Relaxed structures from a DFT study of one B atom on free-standing monolayer h-BN with a single B vacancy

They can include metastable forms, forms that only their symmetry keeps from distorting, and reference structures, such as a clean host or a free molecule. Many lattices were held, and may come from another functional. Learned potentials proposed many of the starting structures, and made any amorphous part.

A sheet (35 B and 36 N atoms, net moment 1 μB), relaxed in r2SCAN+rVV10:
71
Lattice="14.9898 0 0 -7.4949 12.9816 0 0 0 14" pbc="T T F"
N 6.134 12.171 6.712
B 9.992 0 6.926
B 12.494 0.012 6.891
N 2.492 10.094 6.942
N 4.983 10.077 6.912
B 1.245 10.817 6.95
B 3.742 10.811 6.908
B 6.249 10.785 6.889
N 1.248 12.259 6.936
N 3.743 12.254 6.896
B 2.494 0.035 7.003
B 4.996 0.006 6.974
B 7.494 0.001 6.95
N 5.003 1.447 6.971
N 7.499 1.442 6.957
N 9.996 1.441 6.957
N 12.493 1.441 7.003
N 2.516 1.462 7.02
B 3.762 2.176 7.001
B 6.252 2.165 6.972
B 8.748 2.162 6.974
B 11.244 2.162 7.006
N 3.756 3.614 7.023
N 6.251 3.606 6.992
N 8.748 3.604 7.01
B 5.004 4.33 7.009
B 7.5 4.325 7.01
B 9.996 4.324 7.044
N 2.5 5.776 7.04
N 4.998 5.769 7.012
N 7.498 5.765 7.029
B 1.248 6.495 7.046
B 3.748 6.49 7.012
B 6.247 6.484 7.013
B 8.746 6.485 7.047
N -1.253 7.937 7.043
N 1.245 7.935 7.012
N 3.742 7.929 6.984
N 6.243 7.922 6.997
N 8.743 7.926 7.047
B 4.993 8.641 6.963
B 7.492 8.637 7.015
B -2.502 8.658 7.037
B -0.004 8.657 7.011
B 2.494 8.653 6.977
B 9.987 8.653 7.043
N -5.001 10.098 7.023
N -2.504 10.1 7.009
N -0.005 10.098 6.978
N 7.487 10.073 6.991
B -3.754 10.822 7.007
B -1.254 10.82 6.983
B 8.712 10.805 7.006
N -6.157 12.21 7.002
N -3.75 12.264 6.99
N -1.252 12.262 6.963
B 1.28 2.177 7.12
B 13.731 2.154 7.114
N -1.246 3.612 7.118
N 1.259 3.627 7.105
N 11.245 3.604 7.059
B -2.498 4.328 7.09
B 0.003 4.335 7.11
B 2.508 4.338 7.058
N -2.498 5.771 7.082
N -0.001 5.776 7.079
N 9.996 5.766 7.061
B -3.748 6.491 7.068
B -1.25 6.495 7.071
N -3.75 7.935 7.055
N 0.022 1.581 7.288

A sheet (36 B and 36 N atoms), relaxed in r2SCAN+rVV10:
72
Lattice="14.9898 0 0 -7.4949 12.9816 0 0 0 14" pbc="T T F"
B -0.001 0 6.999
B 2.497 0 6.996
B 4.995 0 6.994
B 7.494 0 6.997
B 9.992 0 7.002
B 12.49 0 7.003
N -0.001 1.443 6.999
N 2.497 1.443 6.997
N 4.995 1.443 6.995
N 7.494 1.442 6.996
N 9.992 1.443 7
N 12.49 1.443 7.002
B -1.251 2.164 7
B 1.248 2.164 6.998
B 3.746 2.164 6.997
B 6.245 2.164 6.996
B 8.743 2.164 6.998
B 11.241 2.164 7
N -1.251 3.606 6.998
N 1.248 3.606 6.998
N 3.746 3.606 7
N 6.245 3.606 6.997
N 8.743 3.606 6.997
N 11.241 3.606 6.998
B -2.5 4.327 6.997
B -0.001 4.327 6.998
B 2.497 4.327 7.001
B 4.995 4.327 7
B 7.494 4.327 6.998
B 9.992 4.327 6.997
N -2.5 5.77 6.996
N -0.001 5.77 6.999
N 2.497 5.77 7.003
N 4.995 5.77 7.003
N 7.494 5.77 7
N 9.992 5.77 6.996
B -3.749 6.491 6.995
B -1.25 6.491 6.997
B 1.248 6.491 7
B 3.746 6.491 7.004
B 6.244 6.491 7.002
B 8.743 6.491 6.998
N -3.749 7.933 6.994
N -1.251 7.933 6.997
N 1.248 7.933 7.001
N 3.746 7.933 7.006
N 6.245 7.933 7.004
N 8.743 7.933 6.998
B -4.998 8.654 6.995
B -2.5 8.654 6.995
B -0.001 8.655 6.998
B 2.497 8.654 7.005
B 4.995 8.655 7.006
B 7.494 8.655 7.001
N -4.998 10.097 6.994
N -2.5 10.097 6.994
N -0.001 10.097 6.998
N 2.497 10.097 7.006
N 4.995 10.097 7.006
N 7.494 10.097 7.001
B -6.247 10.818 6.997
B -3.749 10.818 6.994
B -1.251 10.818 6.995
B 1.248 10.818 7.001
B 3.746 10.818 7.006
B 6.244 10.818 7.003
N -6.247 12.261 6.997
N -3.749 12.261 6.994
N -1.251 12.261 6.995
N 1.248 12.261 7.001
N 3.746 12.26 7.004
N 6.244 12.26 7.002
